Relaxed surfaces of Nb5Se2 (I4/mmm)

Miller indices refer to the conventional cell with roughly a = 3.4 Å, c = 23.8 Å. A slab's termination, or an adsorbate's site, needn't be the most stable one. Unless it was free, the lattice is the bulk crystal's, which may come from another functional.

A (001) slab (Nb5Se2), relaxed in r2SCAN+rVV10:
7
Lattice="3.3595 0 0 0 3.3595 0 0 0 23.6966" pbc="T T F"
Se 0 0 7.381
Nb 1.68 1.68 8.582
Nb 0 0 10.239
Nb 1.68 1.68 11.848
Nb 0 0 13.458
Nb 1.68 1.68 15.115
Se 0 0 16.315
